Relaxed structures: F-43m SiGe(110) on P-3m1 MgI2(01-11)

6 cells of SiGe(110) on 4 of MgI2(01-11), with [1-10] along [1-213]; the film is strained by +2.8% and −3.4% in the plane and +0.8% along its normal. The learned potential PET-MAD placed the film on the substrate, for up to three pairs of terminations. DFT then relaxed up to 6 Å on each side of the interface, with the rest of the substrate held and the rest of the film rigid, and the same atoms of each slab alone.

The interface (Ge72H12I48Mg24Si72), relaxed in r2SCAN+rVV10:
228
Lattice="-2.0777 7.7549 0 -14.5436 -7.7549 0 0 0 56" pbc="T T F"
I -12.47 -5.259 6.763
I -10.393 2.496 6.763
I -6.237 2.496 6.763
I -2.082 2.496 6.763
Mg -14.549 -6.951 7.574
Mg -12.471 0.804 7.574
Mg -8.316 0.804 7.574
Mg -4.161 0.804 7.574
I -14.545 -1.343 7.658
I -10.389 -1.343 7.658
I -6.234 -1.343 7.658
I -4.156 6.412 7.658
I -14.541 -6.76 10.394
I -12.464 0.995 10.394
I -8.308 0.995 10.394
I -4.153 0.995 10.394
Mg -14.544 -1.073 10.556
Mg -10.388 -1.073 10.556
Mg -6.233 -1.073 10.556
Mg -2.078 -1.073 10.556
I -12.464 -3.089 10.838
I -8.309 -3.089 10.838
I -6.231 4.665 10.838
I -2.076 4.665 10.838
I -14.544 -0.713 13.457
I -10.388 -0.713 13.457
I -6.233 -0.713 13.457
I -2.078 -0.713 13.457
Mg -12.466 -2.745 13.746
Mg -8.311 -2.745 13.746
Mg -6.233 5.01 13.746
Mg -2.078 5.01 13.746
I -14.544 -4.777 14.036
I -10.388 -4.777 14.036
I -8.311 2.978 14.036
I -4.155 2.978 14.036
I -12.466 -2.383 16.644
I -8.311 -2.383 16.644
I -6.233 5.372 16.644
I -2.078 5.372 16.644
Mg -14.544 -4.415 16.934
Mg -10.388 -4.415 16.934
Mg -8.311 3.34 16.934
Mg -4.155 3.34 16.934
I -12.466 -6.447 17.224
I -10.388 1.308 17.224
I -6.233 1.308 17.224
I -2.078 1.308 17.224
I -10.388 -3.956 19.746
I -14.544 -3.997 19.826
I -8.314 3.748 19.756
I -4.157 3.751 19.807
Mg -12.373 -6.048 20.104
Mg -10.474 1.616 20.055
Mg -6.29 1.706 20.1
Mg -2.082 1.776 20.157
I -12.503 -0.302 20.51
I -8.318 -0.307 20.697
I -4.18 -0.285 20.701
I -2.111 7.574 20.712
I -10.35 2.475 22.747
I -12.355 -5.261 22.947
I -6.251 2.399 22.915
I -2.167 2.431 23.143
Mg -4.236 0.507 23.512
Mg -14.46 -7.135 23.617
Mg -8.33 0.57 23.607
I -14.958 -1.949 23.778
I -4.102 6.328 24.023
I -6.734 -1.961 24.171
I -10.779 -1.378 24.234
Mg -12.273 1.275 24.443
Ge -13.793 -6.328 26.147
Ge -4.468 0.367 26.207
Si -8.742 1.344 26.178
Ge -10.79 2.736 26.25
Ge -5.708 4.095 26.15
Si -7.893 -2.733 26.418
Ge -14.366 -2.077 26.404
Si -13.751 0.243 26.371
Si -13.06 -4.091 26.593
Si -2.817 -1.39 26.57
Ge -9.486 -0.908 26.598
Si -3.966 2.611 26.826
Si -1.434 5.225 28.239
Ge -6.401 -2.317 28.282
Si -5.71 0.005 28.252
Si -0.402 1.341 28.285
Ge -7.554 1.553 28.28
Ge -2.197 2.955 28.326
Si -6.689 3.783 28.334
Ge -3.267 6.805 28.263
Si -9.722 -5.141 28.408
Ge -11.607 -3.63 28.406
Si -10.943 -1.321 28.422
Ge -12.652 0.378 28.448
Ge -13.708 -6.148 30.312
Si -7.698 -2.578 30.303
Ge -14.727 -2.251 30.288
Si -2.522 -1.285 30.278
Ge -9.526 -0.999 30.328
Ge -4.366 0.311 30.251
Si -8.768 1.274 30.313
Si -3.57 2.593 30.307
Ge -5.392 4.187 30.3
Si -12.956 -3.884 30.362
Si -13.978 0.019 30.358
Ge -10.532 2.915 30.368
Si -9.804 -5.168 32.288
Ge -11.606 -3.559 32.289
Ge -6.412 -2.267 32.289
Si -10.843 -1.29 32.288
Si -5.649 0.002 32.288
Ge -12.645 0.318 32.289
Si -0.455 1.295 32.288
Ge -7.45 1.61 32.289
Ge -2.256 2.903 32.289
Si -6.688 3.88 32.288
Si -1.494 5.172 32.288
Ge -3.295 6.78 32.289
Ge -13.683 -6.145 34.26
Si -12.921 -3.875 34.259
Si -7.727 -2.583 34.259
Ge -14.722 -2.267 34.26
Si -2.533 -1.29 34.259
Ge -9.528 -0.975 34.26
Si -13.96 0.002 34.259
Ge -4.334 0.318 34.26
Si -8.766 1.295 34.259
Si -3.571 2.587 34.259
Ge -10.567 2.903 34.26
Ge -5.373 4.195 34.26
Si -9.804 -5.168 36.23
Ge -11.606 -3.559 36.231
Ge -6.412 -2.267 36.231
Si -10.843 -1.29 36.23
Si -5.649 0.002 36.23
Ge -12.645 0.318 36.231
Si -0.455 1.295 36.23
Ge -7.45 1.61 36.231
Ge -2.256 2.903 36.231
Si -6.688 3.88 36.23
Si -1.494 5.172 36.23
Ge -3.295 6.78 36.231
Ge -13.683 -6.145 38.202
Si -12.921 -3.875 38.201
Si -7.727 -2.583 38.201
Ge -14.722 -2.267 38.202
Si -2.533 -1.29 38.201
Ge -9.528 -0.975 38.202
Si -13.96 0.002 38.201
Ge -4.334 0.318 38.202
Si -8.766 1.295 38.201
Si -3.571 2.587 38.201
Ge -10.567 2.903 38.202
Ge -5.373 4.195 38.202
Si -9.804 -5.168 40.172
Ge -11.606 -3.559 40.173
Ge -6.412 -2.267 40.173
Si -10.843 -1.29 40.172
Si -5.649 0.002 40.172
Ge -12.645 0.318 40.173
Si -0.455 1.295 40.172
Ge -7.45 1.61 40.173
Ge -2.256 2.903 40.173
Si -6.688 3.88 40.172
Si -1.494 5.172 40.172
Ge -3.295 6.78 40.173
Ge -13.683 -6.145 42.144
Si -12.921 -3.875 42.143
Si -7.727 -2.583 42.143
Ge -14.722 -2.267 42.144
Si -2.533 -1.29 42.143
Ge -9.528 -0.975 42.144
Si -13.96 0.002 42.143
Ge -4.334 0.318 42.144
Si -8.766 1.295 42.143
Si -3.571 2.587 42.143
Ge -10.567 2.903 42.144
Ge -5.373 4.195 42.144
Si -9.806 -5.168 44.113
Ge -11.608 -3.56 44.113
Ge -6.414 -2.268 44.113
Si -10.844 -1.29 44.113
Si -5.65 0.002 44.113
Ge -12.647 0.317 44.113
Si -0.456 1.295 44.113
Ge -7.453 1.61 44.113
Ge -2.259 2.902 44.113
Si -6.689 3.88 44.113
Si -1.495 5.172 44.113
Ge -3.298 6.78 44.113
Ge -13.689 -6.146 46.083
Si -12.923 -3.875 46.084
Si -7.729 -2.582 46.084
Ge -14.728 -2.269 46.083
Si -2.535 -1.29 46.084
Ge -9.534 -0.976 46.083
Si -13.962 0.003 46.084
Ge -4.34 0.316 46.083
Si -8.768 1.295 46.084
Si -3.574 2.588 46.084
Ge -10.573 2.901 46.083
Ge -5.379 4.194 46.083
Si -9.815 -5.168 48.044
Ge -11.594 -3.56 48.032
Ge -6.4 -2.268 48.032
Si -10.854 -1.29 48.044
Si -5.66 0.002 48.044
Ge -12.633 0.317 48.032
Si -0.466 1.295 48.044
Ge -7.439 1.61 48.032
Ge -2.245 2.902 48.032
Si -6.699 3.88 48.044
Si -1.504 5.172 48.044
Ge -3.283 6.78 48.032
H -14.129 -6.221 49.227
H -15.168 -2.343 49.227
H -9.974 -1.051 49.227
H -4.779 0.242 49.227
H -11.012 2.827 49.227
H -5.818 4.119 49.227
H -12.487 -3.813 49.259
H -7.293 -2.52 49.259
H -13.526 0.065 49.259
H -8.331 1.357 49.259
H -3.137 2.65 49.259
H -4.176 6.527 49.259

The strained slab of F-43m SiGe(110) alone (Ge72H12Si72), relaxed in r2SCAN+rVV10:
156
Lattice="-2.0777 7.7549 0 -14.5436 -7.7549 0 0 0 38.4" pbc="T T F"
Ge -13.948 -6.284 7.591
Ge -14.987 -2.407 7.591
Ge -9.793 -1.115 7.591
Ge -4.598 0.178 7.592
Ge -10.832 2.762 7.591
Ge -5.637 4.055 7.592
Si -13.347 -4.061 8.348
Si -8.153 -2.77 8.349
Si -2.958 -1.476 8.348
Si -14.386 -0.184 8.348
Si -9.192 1.108 8.349
Si -3.997 2.401 8.348
Si -9.802 -5.16 9.813
Si -10.84 -1.283 9.813
Si -5.646 0.01 9.813
Si -0.452 1.302 9.813
Si -6.684 3.887 9.813
Si -1.491 5.179 9.813
Ge -11.624 -3.57 9.885
Ge -6.429 -2.277 9.885
Ge -12.663 0.308 9.885
Ge -7.468 1.6 9.884
Ge -2.274 2.893 9.884
Ge -3.312 6.77 9.884
Ge -13.728 -6.164 11.837
Ge -14.767 -2.287 11.837
Ge -9.573 -0.994 11.837
Ge -4.378 0.298 11.837
Ge -10.612 2.883 11.837
Ge -5.417 4.176 11.837
Si -12.953 -3.889 11.874
Si -7.758 -2.596 11.874
Si -2.563 -1.304 11.874
Si -13.992 -0.011 11.874
Si -8.797 1.281 11.874
Si -3.602 2.574 11.874
Si -9.829 -5.178 13.835
Ge -11.631 -3.57 13.836
Ge -6.437 -2.278 13.836
Si -10.868 -1.301 13.835
Si -5.674 -0.008 13.835
Ge -12.67 0.307 13.836
Si -0.48 1.284 13.835
Ge -7.475 1.6 13.836
Ge -2.281 2.892 13.836
Si -6.713 3.869 13.835
Si -1.519 5.162 13.835
Ge -3.32 6.77 13.836
Ge -13.708 -6.155 15.807
Si -12.946 -3.886 15.806
Si -7.752 -2.593 15.806
Ge -14.747 -2.278 15.807
Si -2.558 -1.301 15.806
Ge -9.553 -0.985 15.807
Si -13.985 -0.008 15.806
Ge -4.359 0.307 15.807
Si -8.791 1.284 15.806
Si -3.596 2.577 15.806
Ge -10.592 2.892 15.807
Ge -5.398 4.185 15.807
Si -9.829 -5.178 17.777
Ge -11.631 -3.57 17.778
Ge -6.437 -2.278 17.778
Si -10.868 -1.301 17.777
Si -5.674 -0.008 17.777
Ge -12.67 0.307 17.778
Si -0.48 1.284 17.777
Ge -7.475 1.6 17.778
Ge -2.281 2.892 17.778
Si -6.713 3.869 17.777
Si -1.519 5.162 17.777
Ge -3.32 6.77 17.778
Ge -13.708 -6.155 19.749
Si -12.946 -3.886 19.748
Si -7.752 -2.593 19.748
Ge -14.747 -2.278 19.749
Si -2.558 -1.301 19.748
Ge -9.553 -0.985 19.749
Si -13.985 -0.008 19.748
Ge -4.359 0.307 19.749
Si -8.791 1.284 19.748
Si -3.596 2.577 19.748
Ge -10.592 2.892 19.749
Ge -5.398 4.185 19.749
Si -9.829 -5.178 21.719
Ge -11.631 -3.57 21.72
Ge -6.437 -2.278 21.72
Si -10.868 -1.301 21.719
Si -5.674 -0.008 21.719
Ge -12.67 0.307 21.72
Si -0.48 1.284 21.719
Ge -7.475 1.6 21.72
Ge -2.281 2.892 21.72
Si -6.713 3.869 21.719
Si -1.519 5.162 21.719
Ge -3.32 6.77 21.72
Ge -13.708 -6.155 23.691
Si -12.946 -3.886 23.69
Si -7.752 -2.593 23.69
Ge -14.747 -2.278 23.691
Si -2.558 -1.301 23.69
Ge -9.553 -0.985 23.691
Si -13.985 -0.008 23.69
Ge -4.359 0.307 23.691
Si -8.791 1.284 23.69
Si -3.596 2.577 23.69
Ge -10.592 2.892 23.691
Ge -5.398 4.185 23.691
Si -9.831 -5.178 25.66
Ge -11.633 -3.571 25.66
Ge -6.439 -2.278 25.66
Si -10.869 -1.301 25.66
Si -5.675 -0.008 25.66
Ge -12.672 0.307 25.66
Si -0.481 1.284 25.66
Ge -7.478 1.599 25.66
Ge -2.284 2.892 25.66
Si -6.714 3.869 25.66
Si -1.52 5.162 25.66
Ge -3.323 6.769 25.66
Ge -13.714 -6.157 27.63
Si -12.948 -3.886 27.631
Si -7.754 -2.593 27.631
Ge -14.753 -2.279 27.63
Si -2.56 -1.301 27.631
Ge -9.559 -0.987 27.63
Si -13.987 -0.008 27.631
Ge -4.365 0.306 27.63
Si -8.793 1.284 27.631
Si -3.599 2.577 27.631
Ge -10.598 2.891 27.63
Ge -5.404 4.183 27.63
Si -9.84 -5.179 29.591
Ge -11.619 -3.571 29.579
Ge -6.425 -2.278 29.579
Si -10.879 -1.301 29.591
Si -5.685 -0.009 29.591
Ge -12.658 0.307 29.579
Si -0.49 1.284 29.591
Ge -7.464 1.599 29.579
Ge -2.269 2.892 29.579
Si -6.724 3.869 29.591
Si -1.529 5.161 29.591
Ge -3.308 6.769 29.579
H -14.154 -6.231 30.774
H -12.512 -3.823 30.806
H -7.317 -2.531 30.806
H -15.193 -2.354 30.774
H -9.999 -1.061 30.774
H -13.55 0.054 30.806
H -4.804 0.231 30.774
H -8.356 1.347 30.806
H -3.162 2.639 30.806
H -11.037 2.816 30.774
H -5.843 4.109 30.774
H -4.201 6.517 30.806
